Relaxed surfaces of SbZn2N3 (Cmc21)

Miller indices refer to the conventional cell with roughly a = 3.3 Å, b = 17.0 Å, c = 5.4 Å. A slab's termination, or an adsorbate's site, needn't be the most stable one. Unless it was free, the lattice is the bulk crystal's, which may come from another functional.

A (010) slab (12 N, 4 Sb and 8 Zn atoms), relaxed in r2SCAN+rVV10:
24
Lattice="3.3125 0 0 0 5.3968 0 0 0 29.475" pbc="T T F"
N 0 3.387 7.157
Zn 0 5.315 7.478
N 1.656 0.719 8.034
Sb 1.656 2.7 8.095
N 1.656 3.361 9.952
Zn 1.656 5.378 10.002
N 0 0.673 10.937
Zn 0 2.7 10.912
N 0 3.389 12.85
Sb 0 5.362 12.76
Zn 1.656 2.726 13.727
N 1.656 0.661 13.76
Zn 1.656 0.027 15.748
N 1.656 3.359 15.714
N 0 0.691 16.625
Sb 0 2.664 16.715
N 0 3.371 18.538
Zn 0 0.002 18.563
N 1.656 0.662 19.523
Zn 1.656 2.68 19.473
Sb 1.656 0.002 21.38
N 1.656 3.417 21.441
Zn 0 2.617 21.997
N 0 0.688 22.317
